Relaxed point defects in Cd2SrHgGeS6 (Cc)

Each is one defect in a periodic cell, named by the atoms that it adds and removes. Nearby atoms may have rearranged, and its site needn't be the most stable one. Unless it was free, the lattice is the bulk crystal's, which may come from another functional.

One interstitial Cd atom (Cd13Ge6Hg6S36Sr6, charge +2), loosely relaxed in r2SCAN:
67
Lattice="-3.9619 0 11.9045 6.535 -10.9441 0.0114 6.535 10.9441 0.0114" pbc="T T T"
Cd 6.803 -2.758 0.035
Cd 6.774 4.552 0.094
S 6.74 9.259 0.119
S 6.736 -5.265 0.199
S 6.708 2.037 0.216
S 9.909 -3.173 1.746
S 3.348 0.36 1.698
S 9.829 4.001 1.898
S 6.842 -8.73 2.019
S 3.443 -3.328 2.204
Cd 5.843 0.766 2.225
S 3.448 4.006 2.213
Cd 5.87 8.053 2.211
Cd 5.714 -6.252 2.271
S 9.691 0.527 2.35
S 6.741 -1.681 2.362
S 6.719 5.642 2.434
Ge 2.483 2.127 2.699
Ge 2.376 -5.131 2.781
Ge 8.913 -1.502 2.798
Cd 5.521 -10.452 3.286
Sr 2.764 -1.246 4.234
Sr 2.691 6.132 4.2
S -0.121 -1.6 4.287
Sr 8.95 2.654 4.493
S 6.522 -5.795 4.578
S 6.365 1.428 4.588
S 2.435 1.708 4.897
S 2.602 -5.332 5.026
S 9.083 -1.911 4.997
S 4.746 -9.358 5.943
Hg 6.904 -0.729 5.855
Hg 0.358 3.011 5.876
Cd 4.644 2.64 5.971
Cd 4.939 -4.496 6.057
S 4.673 5.184 6.144
S 4.777 -2.017 6.161
Cd 4.734 9.959 6.15
Hg 6.98 5.84 6.351
S 7.919 -4.113 7.71
S 1.357 -0.47 7.711
S 7.946 3.197 7.694
Cd 3.936 -8.127 8.074
Cd 3.842 -0.866 8.198
S 8.017 -0.408 8.199
S 1.413 3.204 8.202
S 4.797 -5.685 8.303
S 1.594 -4.07 8.341
S 4.786 1.61 8.303
Cd 3.81 6.334 8.264
S 4.825 8.766 8.322
Ge 0.481 -2.22 8.738
Ge 6.977 1.435 8.69
Ge 0.45 5.097 8.722
Sr 7.204 -2.553 10.198
Sr 0.723 -6.232 10.294
Sr 0.705 1.09 10.256
S -1.966 2.174 10.4
S 4.524 -1.512 10.526
S 4.552 5.703 10.565
S 0.579 -1.827 10.949
S 7.12 1.765 10.922
S 0.578 5.459 10.935
Hg 4.799 0.787 11.547
Cd 2.942 -10.167 11.675
Hg -1.622 -3.008 11.75
Hg 4.875 -6.598 11.771

One interstitial Ge atom (Cd12Ge7Hg6S36Sr6, charge +4), loosely relaxed in r2SCAN:
67
Lattice="-3.9619 0 11.9045 6.535 -10.9441 0.0114 6.535 10.9441 0.0114" pbc="T T T"
S 6.89 -5.432 0.084
Cd 7.024 4.394 0.096
S 6.802 1.898 0.201
S 6.73 9.383 0.292
S 3.508 -6.686 1.542
S 3.328 0.452 1.799
S 9.858 -3.47 1.884
Ge 7.168 -6.384 2.074
S 6.696 -8.607 2.221
S 6.835 -1.609 2.158
S 10.096 0.146 2.167
S 2.911 4.225 2.158
Cd 5.825 8.003 2.228
S 3.218 -3.055 2.341
Cd 5.822 0.869 2.286
S 6.813 5.596 2.328
Ge 2.483 -5.124 2.67
Ge 9.038 -1.645 2.783
Ge 2.379 2.142 2.795
Cd 5.453 -3.239 3.569
S 6.415 -5.544 3.941
Sr 9.413 2.522 3.853
Sr 2.505 -1.015 4.493
S 6.648 1.55 4.535
S -0.043 -2.317 4.555
Sr 2.694 6.068 4.615
S 2.652 -5.588 4.898
S 9.001 -1.956 4.997
S 2.528 1.967 4.987
Hg 6.927 6.318 5.583
S 4.662 -9.55 5.921
S 4.876 -2.1 5.93
Hg 7.115 -0.438 5.937
Cd 4.764 9.802 5.922
Cd 4.932 2.659 6.011
S 4.874 5.141 6.23
Hg 0.273 2.211 6.539
Cd 3.894 -4.237 6.828
S 7.997 -4.166 7.559
S 1.563 -0.536 7.639
S 7.873 3.267 7.845
Cd 3.651 -8.613 8.056
S 4.962 -6.123 8.092
Cd 4.065 -0.839 8.125
S 1.574 -4.208 8.182
S 1.73 3.162 8.234
Cd 3.96 6.448 8.16
S 8.04 -0.356 8.274
S 4.79 1.594 8.315
S 4.936 8.878 8.289
Ge 0.596 -2.292 8.612
Ge 0.599 5.033 8.58
Ge 6.965 1.5 8.798
Sr 7.479 -2.645 10.183
Sr 0.816 0.994 10.234
Sr 0.492 -6.18 10.414
S 4.732 -1.68 10.396
S -1.986 1.84 10.353
S 4.403 5.936 10.54
S 0.661 5.355 10.817
S 0.702 -1.974 10.86
Hg 4.956 -6.74 10.976
S 7.032 1.831 11.009
Hg -1.664 -2.727 11.602
Cd 3.009 -2.826 11.785
Hg 4.908 0.485 11.779
Cd 2.738 -10.036 11.852

One interstitial Ge atom (Cd12Ge7Hg6S36Sr6, charge +2), relaxed in r2SCAN:
67
Lattice="-3.9619 0 11.9045 6.535 -10.9441 0.0114 6.535 10.9441 0.0114" pbc="T T T"
Hg 2.233 -2.847 0.027
S 6.727 9.538 0.052
S 6.699 -5.329 0.181
S 6.747 1.953 0.218
S 3.387 0.35 1.747
S 10.203 -3.192 1.768
S 9.705 4.057 1.787
S 6.787 6.075 2.011
S 6.791 -8.931 2.076
Cd 5.692 -6.465 2.187
S 3.571 -3.308 2.21
Cd 5.775 10.492 2.205
S 6.84 -1.775 2.323
S 9.861 0.374 2.285
Cd 5.872 0.693 2.26
S 3.317 4.05 2.363
Ge 2.371 -5.05 2.736
Ge 2.423 2.091 2.713
Ge 9.003 -1.613 2.782
Ge 5.239 7.06 3.525
S -0.14 -1.91 4.144
Sr 2.734 -1.296 4.26
Sr 9.157 2.594 4.379
S 6.26 -5.985 4.563
S 6.514 1.428 4.569
Sr 2.396 5.994 4.569
S 2.41 1.637 4.916
S 2.434 -5.358 4.96
S 9.146 -1.978 4.985
Hg 6.992 -0.739 5.852
Cd 4.663 2.457 5.942
Hg 0.276 2.82 5.859
Cd 4.787 -4.539 6.011
Cd 4.861 9.97 6.003
S 4.679 -9.423 6.112
S 4.839 -2.047 6.093
S 4.601 4.974 6.283
Hg 6.866 5.764 6.467
S 1.418 -0.568 7.623
S 7.906 -4.125 7.663
S 7.931 3.195 7.735
Cd 3.918 -8.101 8.142
S 1.454 3.233 8.129
Cd 3.908 -0.977 8.176
S 8.026 -0.414 8.21
S 4.846 8.729 8.187
S 4.765 -5.633 8.3
S 1.61 -4.121 8.322
S 4.756 1.52 8.308
Cd 3.787 6.328 8.286
Ge 0.472 -2.27 8.687
Ge 6.952 1.422 8.684
Ge 0.413 5.076 8.668
Sr 0.827 1.06 10.13
Sr 7.283 -2.567 10.234
Sr 0.631 -6.214 10.293
S -1.749 2.315 10.412
S 4.555 -1.624 10.527
S 4.522 5.868 10.611
S 0.554 -1.84 10.889
S 7.097 1.793 10.904
S 0.623 5.451 10.882
Cd 3.024 -9.929 11.462
Hg 4.852 0.629 11.632
Cd 2.855 4.426 11.835
Hg 4.953 -6.476 11.875
Cd 2.768 -2.819 11.885

One interstitial Ge atom (Cd12Ge7Hg6S36Sr6, charge +3, atomic moments summing to 0.7 μB), relaxed in r2SCAN:
67
Lattice="-3.9619 0 11.9045 6.535 -10.9441 0.0114 6.535 10.9441 0.0114" pbc="T T T"
Cd 6.769 -10.083 0.066
S 6.805 -5.361 0.157
S 6.799 1.971 0.173
S 6.711 9.295 0.215
S 3.697 -6.754 1.734
S 9.915 -3.388 1.754
S 3.294 0.363 1.856
S 6.894 -1.503 2.028
Ge 6.016 -6.515 2.126
S 10.082 0.272 2.185
Cd 5.746 0.979 2.231
S 3.428 3.991 2.201
Cd 5.889 7.936 2.203
S 3.238 -3.082 2.313
S 6.928 5.511 2.288
S 6.715 -8.927 2.423
Ge 9.08 -1.586 2.705
Ge 2.53 -5.107 2.777
Ge 2.407 2.167 2.781
Cd 5.542 -3.067 3.438
S 6.315 -5.382 4.147
Sr 9.287 2.424 4.125
Sr 2.716 5.989 4.322
S -0.101 -2.258 4.519
Sr 2.467 -1.002 4.487
S 6.566 1.472 4.53
S 9.005 -1.994 4.907
S 2.599 -5.623 4.952
S 2.616 1.976 5.011
Hg 6.957 6.548 5.805
S 4.846 -2.104 5.9
Hg 7.017 -0.582 5.897
Cd 4.7 9.863 5.931
Cd 5.003 2.763 6.029
S 4.693 -9.477 6.091
S 4.851 5.236 6.114
Cd 4.659 -4.637 6.2
Hg 0.439 2.188 6.322
S 7.94 -4.208 7.632
S 1.478 -0.486 7.651
S 7.95 3.15 7.676
S 1.591 -4.086 8.125
Cd 3.988 -0.861 8.076
Cd 3.901 6.366 8.149
Cd 3.829 -8.338 8.211
S 8.026 -0.453 8.214
S 4.862 -5.906 8.305
S 4.84 1.572 8.271
S 1.639 3.155 8.315
S 4.848 8.845 8.267
Ge 0.51 -2.263 8.624
Ge 7.022 1.43 8.724
Ge 0.524 5.004 8.683
Sr 0.749 -6.189 10.129
Sr 7.308 -2.611 10.192
Sr 0.759 1.006 10.271
S 4.636 -1.546 10.396
S -1.974 1.999 10.521
S 4.588 5.748 10.485
S 0.611 -1.953 10.863
S 7.14 1.832 10.932
S 0.632 5.424 10.893
Hg -1.756 -2.871 11.461
Hg 5.026 -6.776 11.728
Cd 2.953 -2.862 11.68
Hg 4.947 0.627 11.751
Cd 2.895 4.469 11.844

S in place of one Sr atom (Cd12Ge6Hg6S37Sr5, charge +2), loosely relaxed in r2SCAN:
66
Lattice="-3.9619 0 11.9045 6.535 -10.9441 0.0114 6.535 10.9441 0.0114" pbc="T T T"
S 6.585 -5.255 0.033
Cd 6.978 -2.811 0.127
S 6.684 1.883 0.281
Hg 2.418 -2.175 0.51
Cd 5.819 4.108 0.947
S 9.808 4.082 1.718
S 9.913 -3.27 1.816
S 3.409 0.335 1.843
Cd 5.784 -6.47 2.073
S 3.397 4.033 2.149
S 6.855 6.054 2.185
Cd 5.73 8.56 2.15
S 6.789 -8.909 2.275
Cd 5.931 0.617 2.333
S 3.616 -3.24 2.393
S 10.012 0.31 2.359
S 6.799 -1.797 2.478
Ge 2.485 -5.101 2.721
Ge 2.427 2.127 2.707
Ge 8.979 -1.549 2.867
Sr 9.302 2.559 4.212
Sr 2.515 6.103 4.242
S 6.368 -5.87 4.478
S -0.014 -1.972 4.487
Sr 2.762 -1.135 4.472
S 6.63 1.462 4.617
S 2.513 1.839 4.938
S 2.478 -5.423 4.966
S 9.146 -1.931 5.086
Hg 6.591 6.551 5.114
Hg 0.244 2.955 5.799
Cd 4.831 -4.526 5.945
Cd 4.81 2.61 5.915
S 4.745 5.145 5.88
Hg 7.016 -0.698 5.958
Cd 4.823 10.041 6.066
S 4.664 -9.341 6.196
S 4.886 -2.02 6.273
S 1.451 -0.733 7.705
S 1.538 6.749 7.709
S 7.813 3.431 7.788
Cd 4.032 6.333 7.971
S 1.398 3.133 8.149
Cd 3.882 -8.081 8.243
S 1.389 -4.265 8.189
S 4.858 -5.64 8.254
Cd 3.966 -0.832 8.313
S 8.012 -0.128 8.315
S 4.707 1.691 8.305
S 4.784 8.764 8.345
Ge 0.505 5.037 8.7
Ge 0.394 -2.303 8.838
Ge 6.851 1.634 8.871
S 0.739 -5.863 9.423
S 5.38 5.173 9.876
Sr 7.247 -2.547 10.089
Sr 0.744 1.043 10.19
S -1.924 2.162 10.511
S 4.613 -1.419 10.65
S 0.588 5.456 10.918
S 0.654 -1.9 10.989
S 7.032 2.134 11.015
Hg 4.739 -6.406 11.564
Cd 2.725 -9.852 11.797
Hg 5.041 0.78 11.917
S 2.742 9.474 11.909

S in place of one Sr atom (Cd12Ge6Hg6S37Sr5, charge -2), loosely relaxed in r2SCAN:
66
Lattice="-3.9619 0 11.9045 6.535 -10.9441 0.0114 6.535 10.9441 0.0114" pbc="T T T"
S 6.829 9.18 0.042
S 6.758 2.062 0.18
S 7.266 -5.475 0.931
S 9.982 -3.115 1.629
S 3.382 0.245 1.837
S 9.814 3.948 1.945
Cd 5.96 8.106 2.145
S 3.327 -3.282 2.247
S 6.772 -1.646 2.216
Cd 5.854 0.813 2.185
S 9.846 0.504 2.326
S 3.501 3.83 2.306
S 6.752 5.608 2.318
Cd 5.735 -6.865 2.376
S 0.271 1.718 2.357
Ge 8.947 -1.442 2.671
Ge 2.393 -5.169 2.809
Ge 2.451 1.994 2.808
Sr 2.554 6.144 3.954
Sr 2.623 -1.221 4.36
S -0.093 -2.161 4.492
Sr 9.028 2.549 4.525
S 6.466 -5.871 4.627
S 6.369 1.452 4.557
S 9.031 -1.897 4.884
S 2.482 -5.415 5.041
S 2.548 1.712 5.038
Hg 6.893 -0.675 5.87
Hg 0.365 2.89 5.86
Cd 4.736 10.057 5.857
Cd 4.787 -4.599 6.039
Cd 4.78 2.868 5.97
S 4.562 5.369 5.977
Hg 6.762 6.675 5.976
S 4.752 -9.322 6.129
S 4.765 -2.073 6.122
S 7.956 3.17 7.518
S 1.376 -0.389 7.587
S 7.875 -3.96 7.849
Cd 3.894 -0.752 8.108
S 1.54 3.396 8.132
Cd 3.81 -8.127 8.225
Cd 3.864 6.452 8.21
S 4.685 8.975 8.159
S 1.25 -3.999 8.251
S 7.809 -0.432 8.271
S 4.797 1.721 8.26
S 4.784 -5.697 8.352
Ge 0.331 -2.076 8.631
Ge 6.998 1.573 8.699
Ge 0.446 5.185 8.742
Sr 0.897 1.262 10.043
Sr 7.069 -2.549 10.395
S -1.915 1.883 10.41
S 4.725 5.594 10.398
S 4.475 -1.267 10.493
S 0.315 -1.502 10.812
S 7.231 1.993 10.895
S 0.561 5.391 10.976
S 2.049 -4.842 11.322
Hg 4.949 -6.995 11.745
Hg -1.462 -3.277 11.677
Cd 2.603 -2.457 11.678
Hg 5.058 0.961 11.735
Cd 2.954 4.598 11.845
Cd 2.802 -10.196 11.856

S in place of one Sr atom (Cd12Ge6Hg6S37Sr5, charge +3, atomic moments summing to 0.7 μB), loosely relaxed in r2SCAN:
66
Lattice="-3.9619 0 11.9045 6.535 -10.9441 0.0114 6.535 10.9441 0.0114" pbc="T T T"
Cd 6.91 -2.599 0.039
Hg 8.987 0.814 0.034
S 6.893 -5.157 0.348
S 6.671 1.869 0.292
Hg 2.361 -2.242 0.583
Cd 5.889 4.14 0.883
S 9.822 4.105 1.672
S 9.889 -3.292 1.813
S 3.401 0.318 1.849
S 6.855 6.083 2.135
Cd 5.691 8.586 2.134
Cd 5.742 -6.557 2.17
S 3.416 4.007 2.153
S 6.779 -8.951 2.29
S 10.044 0.273 2.34
S 3.65 -3.254 2.402
Cd 5.906 0.623 2.358
S 6.779 -1.808 2.455
Ge 2.468 -5.093 2.699
Ge 2.424 2.105 2.715
Ge 8.964 -1.563 2.848
Sr 9.309 2.54 4.165
Sr 2.493 6.086 4.253
S 6.344 -5.904 4.525
S -0.037 -1.957 4.467
Sr 2.764 -1.143 4.493
S 6.636 1.477 4.616
S 2.475 -5.43 4.937
S 2.51 1.836 4.943
S 9.116 -1.949 5.066
Hg 6.599 6.578 5.107
Hg 0.233 2.887 5.826
S 4.757 5.147 5.836
Cd 4.813 2.623 5.909
Cd 4.802 -4.528 5.973
Hg 7.021 -0.677 5.956
Cd 4.785 10.028 6.053
S 4.622 -9.351 6.2
S 4.904 -2.023 6.283
S 1.436 -0.739 7.692
S 1.532 6.71 7.658
S 7.785 3.533 7.892
Cd 4.028 6.301 7.934
S 1.391 -4.26 8.122
Cd 3.905 -8.061 8.232
S 1.383 3.112 8.165
S 4.845 -5.631 8.298
Cd 3.963 -0.803 8.292
S 8.059 -0.039 8.29
S 4.697 1.728 8.309
S 4.765 8.753 8.327
Ge 0.503 5.026 8.698
Ge 0.375 -2.321 8.807
Ge 6.827 1.651 8.902
S 0.741 -5.818 9.408
S 5.388 5.196 9.871
Sr 7.28 -2.522 9.998
Sr 0.753 1.017 10.2
S -1.937 2.131 10.504
S 4.666 -1.385 10.613
S 0.603 5.485 10.911
S 0.601 -1.941 10.971
S 7.039 2.139 11.043
Hg 4.84 -6.573 11.599
Cd 2.705 -9.887 11.818
S 2.736 9.46 11.882

S in place of one Sr atom (Cd12Ge6Hg6S37Sr5, charge +1, atomic moments summing to 0.7 μB), relaxed in r2SCAN:
66
Lattice="-3.9619 0 11.9045 6.535 -10.9441 0.0114 6.535 10.9441 0.0114" pbc="T T T"
S 6.734 9.426 0.031
S 6.617 -5.318 0.09
Cd 6.942 -2.86 0.095
S 6.737 1.853 0.223
Hg 2.482 -2.261 0.318
Cd 5.883 4.057 0.897
S 9.967 -3.186 1.726
S 3.393 0.3 1.796
S 9.802 3.965 1.912
Cd 5.771 -6.513 2.139
S 3.454 3.988 2.126
Cd 5.922 0.559 2.221
Cd 5.837 8.444 2.174
S 6.819 -8.936 2.255
S 3.59 -3.3 2.325
S 6.831 5.944 2.269
S 6.808 -1.848 2.444
S 9.9 0.42 2.404
Ge 2.458 2.094 2.689
Ge 2.479 -5.142 2.771
Ge 8.983 -1.508 2.825
Sr 2.606 6.114 4.122
Sr 2.796 -1.165 4.403
S 6.464 -5.824 4.49
S 0.028 -2.032 4.506
S 6.482 1.37 4.538
Sr 9.124 2.57 4.522
S 2.567 1.809 4.916
S 2.489 -5.346 5.029
S 9.167 -1.946 5.031
Hg 6.591 6.511 5.278
Hg 0.358 2.964 5.761
Cd 4.891 -4.552 5.987
Hg 7.024 -0.697 5.954
Cd 4.843 2.653 5.961
S 4.665 5.196 6.01
Cd 4.838 10.08 5.968
S 4.809 -9.322 6.154
S 4.876 -2.054 6.216
S 7.969 3.17 7.537
S 1.491 -0.66 7.639
S 7.97 -4.073 7.786
Cd 3.92 6.508 8.04
S 1.518 3.249 8.111
Cd 3.851 -8.15 8.222
S 4.85 -5.694 8.27
S 1.137 -4.272 8.276
Cd 4.022 -0.826 8.25
S 7.914 -0.375 8.35
S 4.785 1.662 8.296
S 4.762 8.962 8.306
Ge 6.985 1.586 8.731
Ge 0.502 5.077 8.697
Ge 0.372 -2.187 8.765
S 0.374 -5.539 9.737
Sr 0.845 1.117 10.076
S 5.028 5.735 10.25
Sr 7.141 -2.591 10.274
S -1.868 2.091 10.476
S 4.523 -1.405 10.631
S 0.677 -1.807 10.933
S 7.102 2.107 10.91
S 0.589 5.399 10.935
Hg 4.733 -6.514 11.558
Cd 2.752 -9.89 11.773
Hg 5.158 0.781 11.857

S in place of one Sr atom (Cd12Ge6Hg6S37Sr5, charge -1, atomic moments summing to 0.6 μB), relaxed in r2SCAN:
66
Lattice="-3.9619 0 11.9045 6.535 -10.9441 0.0114 6.535 10.9441 0.0114" pbc="T T T"
S 6.699 2.042 0.144
S 6.769 9.222 0.093
S 7.187 -5.501 0.887
S 9.955 -3.155 1.661
S 3.367 0.293 1.791
S 9.784 3.934 1.924
S 3.345 -3.304 2.203
S 6.765 -1.668 2.238
Cd 5.852 0.793 2.177
Cd 5.919 8.099 2.191
S 9.827 0.501 2.286
S 3.365 3.904 2.31
S 6.745 5.609 2.323
Cd 5.686 -6.941 2.399
S 0.233 1.681 2.379
Ge 8.95 -1.446 2.672
Ge 2.391 -5.171 2.797
Ge 2.407 1.991 2.81
Sr 2.59 6.217 4.108
Sr 2.653 -1.231 4.313
S -0.056 -2.185 4.525
S 6.364 1.442 4.537
Sr 9.026 2.529 4.519
S 6.49 -5.875 4.572
S 9.05 -1.834 4.898
S 2.517 -5.424 5.027
S 2.565 1.718 5.025
Hg 6.903 -0.657 5.891
Hg 0.378 2.894 5.856
Cd 4.786 10.064 5.878
Cd 4.823 -4.582 5.992
Cd 4.816 2.849 5.984
S 4.631 5.347 6.012
Hg 6.828 6.635 5.982
S 4.767 -9.313 6.13
S 4.784 -2.065 6.1
S 7.935 3.182 7.509
S 1.379 -0.423 7.585
S 7.918 -3.975 7.814
Cd 3.895 -0.766 8.088
S 1.534 3.376 8.138
Cd 3.799 -8.079 8.182
Cd 3.898 6.409 8.234
S 4.721 8.932 8.162
S 4.801 -5.668 8.321
S 1.325 -4.025 8.284
S 7.844 -0.4 8.278
S 4.78 1.706 8.262
Ge 0.363 -2.118 8.643
Ge 6.982 1.586 8.697
Ge 0.46 5.186 8.709
Sr 0.827 1.221 10.013
Sr 7.093 -2.527 10.346
S -1.992 1.947 10.41
S 4.74 5.605 10.443
S 4.492 -1.281 10.474
S 0.325 -1.549 10.829
S 7.191 2.031 10.89
S 0.583 5.434 10.953
S 1.961 -4.82 11.396
Hg -1.622 -3.207 11.67
Cd 2.623 -2.369 11.692
Hg 5.02 0.985 11.716
Hg -1.306 3.854 11.773
Cd 2.733 -10.152 11.855
Cd 2.973 4.571 11.867

S in place of one Hg atom (Cd12Ge6Hg5S37Sr6, charge +2), loosely relaxed in r2SCAN:
66
Lattice="-3.9619 0 11.9045 6.535 -10.9441 0.0114 6.535 10.9441 0.0114" pbc="T T T"
S 6.684 1.973 0.103
S 6.731 9.169 0.18
Cd 6.191 -10.324 0.298
S 6.767 -5.5 0.324
S 3.354 0.436 1.564
S 2.97 4.075 1.616
S 9.837 3.993 1.779
S 9.886 -3.37 1.906
S 9.964 0.338 2.122
Cd 5.9 0.753 2.178
S 3.411 -3.312 2.347
S 6.799 -1.728 2.348
Cd 5.853 8 2.28
Cd 5.685 -6.675 2.427
S 6.766 5.557 2.355
S 6.636 -9.105 2.455
Ge 2.29 2.092 2.537
Ge 2.402 -5.202 2.819
Ge 9.009 -1.526 2.754
Sr 2.717 -0.993 4.239
Sr 9.217 2.35 4.306
S 0.045 -2.089 4.543
S 6.493 1.414 4.512
S 6.496 -5.782 4.571
Sr 2.604 6.298 4.571
S 2.706 2.161 4.707
S 2.573 -5.618 5.022
S 9.148 -1.684 4.993
Hg 0.423 2.985 5.844
Hg 6.841 -0.765 5.863
Hg 7.027 6.715 5.85
Cd 4.782 -4.544 5.992
Cd 5.056 2.879 5.97
Cd 4.926 10.079 6.042
S 4.701 -2.03 6.112
S 4.889 5.363 6.111
S 4.825 -9.28 6.222
S 8.052 -4.144 7.601
S 7.934 3.202 7.66
S 1.384 -0.307 7.821
Cd 3.906 -7.854 8.08
S 1.553 -3.952 8.221
Cd 3.86 -0.819 8.187
S 8.013 -0.412 8.198
S 4.818 1.638 8.201
S 1.426 3.145 8.205
Cd 3.996 6.486 8.216
S 4.842 8.977 8.349
S 4.91 -5.547 8.37
Ge 0.498 -2.114 8.746
Ge 6.989 1.441 8.663
Ge 0.6 5.097 8.718
Sr 0.761 -6.158 10.088
Sr 7.343 -2.628 10.12
Sr 0.468 1.217 10.324
S 4.657 -1.589 10.453
S 4.676 5.803 10.528
S 4.126 -8.323 10.869
S 7.017 1.885 10.884
S 0.826 5.46 10.883
S 0.633 -1.798 10.982
S 4.557 -6.507 11.712
Hg 4.808 0.647 11.679
Hg -1.53 -3.027 11.891
Cd 2.914 -2.61 11.896
Cd 2.996 4.501 11.902

S in place of one Hg atom (Cd12Ge6Hg5S37Sr6, charge +1, atomic moments summing to 0.7 μB), loosely relaxed in r2SCAN:
66
Lattice="-3.9619 0 11.9045 6.535 -10.9441 0.0114 6.535 10.9441 0.0114" pbc="T T T"
Cd 6.848 -2.577 0.045
S 8.517 -6.235 0.132
S 6.773 1.99 0.132
S 6.717 9.212 0.135
S 6.735 -5.281 0.548
S 3.413 0.499 1.617
S 9.817 4.004 1.786
S 9.875 -3.266 1.873
S 2.924 4.248 1.903
S 6.661 -9.142 2.249
Cd 5.933 0.835 2.205
Cd 5.841 8.09 2.247
S 3.406 -3.281 2.252
S 9.914 0.415 2.272
S 6.768 5.636 2.298
S 6.77 -1.657 2.393
Cd 5.665 -6.777 2.477
Ge 2.276 2.132 2.552
Ge 2.404 -5.151 2.773
Ge 8.974 -1.472 2.806
Sr 2.737 -1.042 4.219
Sr 9.117 2.485 4.376
S 0.042 -2.091 4.526
Sr 2.527 6.287 4.479
S 6.44 -5.835 4.62
S 6.447 1.434 4.572
S 2.612 2.033 4.752
S 2.551 -5.509 4.985
S 9.116 -1.742 5.034
Hg 6.925 6.672 5.805
Hg 6.843 -0.751 5.888
Hg 0.377 2.929 5.889
Cd 4.899 2.831 5.988
S 4.795 5.331 6.042
Cd 4.902 10.068 6.001
S 4.769 -9.312 6.111
Cd 4.774 -4.568 6.078
S 4.709 -2.046 6.135
S 8 -4.151 7.628
S 1.405 -0.374 7.74
S 7.938 3.222 7.67
Cd 3.902 -8.131 8.18
S 1.5 -4.02 8.172
Cd 3.88 -0.818 8.203
S 7.97 -0.397 8.218
S 4.792 1.648 8.249
S 1.485 3.167 8.188
Cd 3.959 6.447 8.177
S 4.843 8.923 8.293
S 4.872 -5.685 8.376
Ge 0.499 -2.157 8.696
Ge 6.976 1.486 8.683
Ge 0.554 5.068 8.728
Sr 7.281 -2.628 10.138
Sr 0.879 -6.153 10.177
Sr 0.65 1.137 10.277
S 4.623 -1.53 10.505
S -2.079 2.114 10.502
S 4.715 5.745 10.466
S 0.616 -1.857 10.932
S 7.099 1.884 10.9
S 0.797 5.437 10.899
Cd 2.765 -10.19 11.764
Hg -1.625 -3.026 11.786
Hg 4.949 0.688 11.778
Cd 3.005 4.512 11.874

S in place of one Cd atom (Cd11Ge6Hg6S37Sr6, charge +4), loosely relaxed in r2SCAN:
66
Lattice="-3.9619 0 11.9045 6.535 -10.9441 0.0114 6.535 10.9441 0.0114" pbc="T T T"
S 6.708 1.937 0.163
S 6.673 9.29 0.201
S 6.713 -5.547 0.807
S 3.178 0.534 1.73
S 3.826 -6.866 1.801
S 9.833 -3.257 1.81
S 3.516 -3.15 2.105
S 5.874 -6.577 2.241
Cd 5.782 0.845 2.248
S 7.077 5.473 2.234
Cd 5.793 8 2.231
S 6.61 -8.682 2.284
S 9.939 0.447 2.329
S 3.381 4.148 2.301
S 6.735 -1.639 2.394
Ge 2.615 -4.962 2.789
Ge 8.957 -1.454 2.773
Ge 2.408 2.282 2.818
S 6.061 -5.888 4.034
Sr 2.734 -1.112 4.257
Sr 2.378 6.202 4.32
Sr 9.051 2.555 4.376
S 0.047 -2.179 4.461
S 6.386 1.474 4.586
S 2.652 -5.425 4.961
S 9.052 -1.855 4.986
S 2.504 1.866 4.986
Hg 6.791 6.471 5.568
Hg 6.996 -0.594 5.924
S 4.651 5.316 5.947
Cd 4.811 9.882 5.887
Cd 4.831 2.831 6.018
S 4.655 -9.46 6.051
S 4.782 -1.877 6.168
Hg 0.364 2.246 6.384
Cd 3.982 -4.083 6.859
S 7.927 -4.154 7.583
S 1.43 -0.407 7.651
S 7.935 3.317 7.669
S 1.505 -4.08 8.002
Cd 3.798 -8.29 8.136
Cd 3.917 6.41 8.107
Cd 3.954 -0.556 8.157
S 4.859 8.864 8.229
S 8.022 -0.251 8.259
S 1.578 3.213 8.328
S 4.821 -5.879 8.361
S 4.789 1.859 8.367
Ge 0.514 -2.2 8.574
Ge 6.975 1.61 8.725
Ge 0.494 5.095 8.663
Sr 7.287 -2.503 10.106
Sr 0.891 -6.021 10.198
Sr 0.701 0.963 10.226
S 4.663 -1.361 10.447
S 4.645 5.716 10.425
S -2.018 2.051 10.472
S 0.567 -2.007 10.822
S 7.152 2.003 10.942
S 0.683 5.513 10.887
Hg -1.798 -3.051 11.7
Cd 2.751 -10.125 11.819
Hg -1.106 3.901 11.764
Cd 2.937 4.425 11.754
Cd 2.844 -2.119 11.889
Hg 5.021 0.796 11.86

S in place of one Cd atom (Cd11Ge6Hg6S37Sr6, charge +2), loosely relaxed in r2SCAN:
66
Lattice="-3.9619 0 11.9045 6.535 -10.9441 0.0114 6.535 10.9441 0.0114" pbc="T T T"
Cd 6.744 -2.593 0.091
S 6.588 9.226 0.092
Cd 6.726 -10.142 0.237
S 6.871 2.022 0.205
S 6.672 -5.211 0.277
S 3.809 -6.553 1.64
S 3.557 0.533 1.736
S 9.842 -3.362 1.875
S 5.946 -6.159 2.047
S 3.37 -3.006 2.13
S 6.98 5.559 2.25
Cd 5.812 8.026 2.191
S 10.055 0.284 2.277
Cd 6.002 0.935 2.322
S 3.112 4.126 2.286
S 6.776 -1.567 2.378
Ge 2.557 -4.902 2.72
S 0.295 1.497 2.654
Ge 8.969 -1.546 2.792
Ge 2.388 2.116 2.783
S 6.019 -5.022 3.616
Sr 9.419 2.562 4.107
Sr 2.59 -0.991 4.175
Sr 2.419 6.088 4.415
S -0.013 -2.184 4.483
S 6.729 1.559 4.627
S 2.647 -5.454 4.898
S 9.037 -1.919 5.017
S 2.779 1.921 5.022
Hg 6.829 6.5 5.583
Hg 6.944 -0.637 5.904
Cd 4.763 9.922 5.892
S 4.728 5.279 6.026
S 4.744 -9.415 6.107
S 4.666 -1.811 6.129
Hg 0.562 2.077 6.125
Cd 5.1 2.812 6.068
Cd 3.949 -4.08 6.77
S 7.878 -4.219 7.59
S 7.963 3.228 7.731
S 1.383 -0.348 7.794
S 1.496 -4.055 8.047
Cd 3.867 6.441 8.105
Cd 3.854 -8.296 8.198
Cd 3.906 -0.578 8.22
S 4.826 8.88 8.222
S 4.764 -5.845 8.348
S 7.969 -0.376 8.268
S 4.84 1.811 8.399
S 1.449 3.119 8.369
Ge 0.475 -2.181 8.628
Ge 0.44 5.015 8.673
Ge 7.02 1.517 8.797
Sr 0.71 -6.122 10.141
Sr 7.143 -2.58 10.114
S 4.54 5.764 10.421
S 4.502 -1.484 10.509
Sr 0.669 1.036 10.483
S -2.11 1.994 10.545
S 0.531 -1.948 10.861
S 0.562 5.457 10.896
S 7.18 1.913 11.008
Hg -1.782 -2.953 11.642
Hg 5.031 0.663 11.818
Hg -1.464 4.026 11.767
Cd 2.853 4.502 11.791
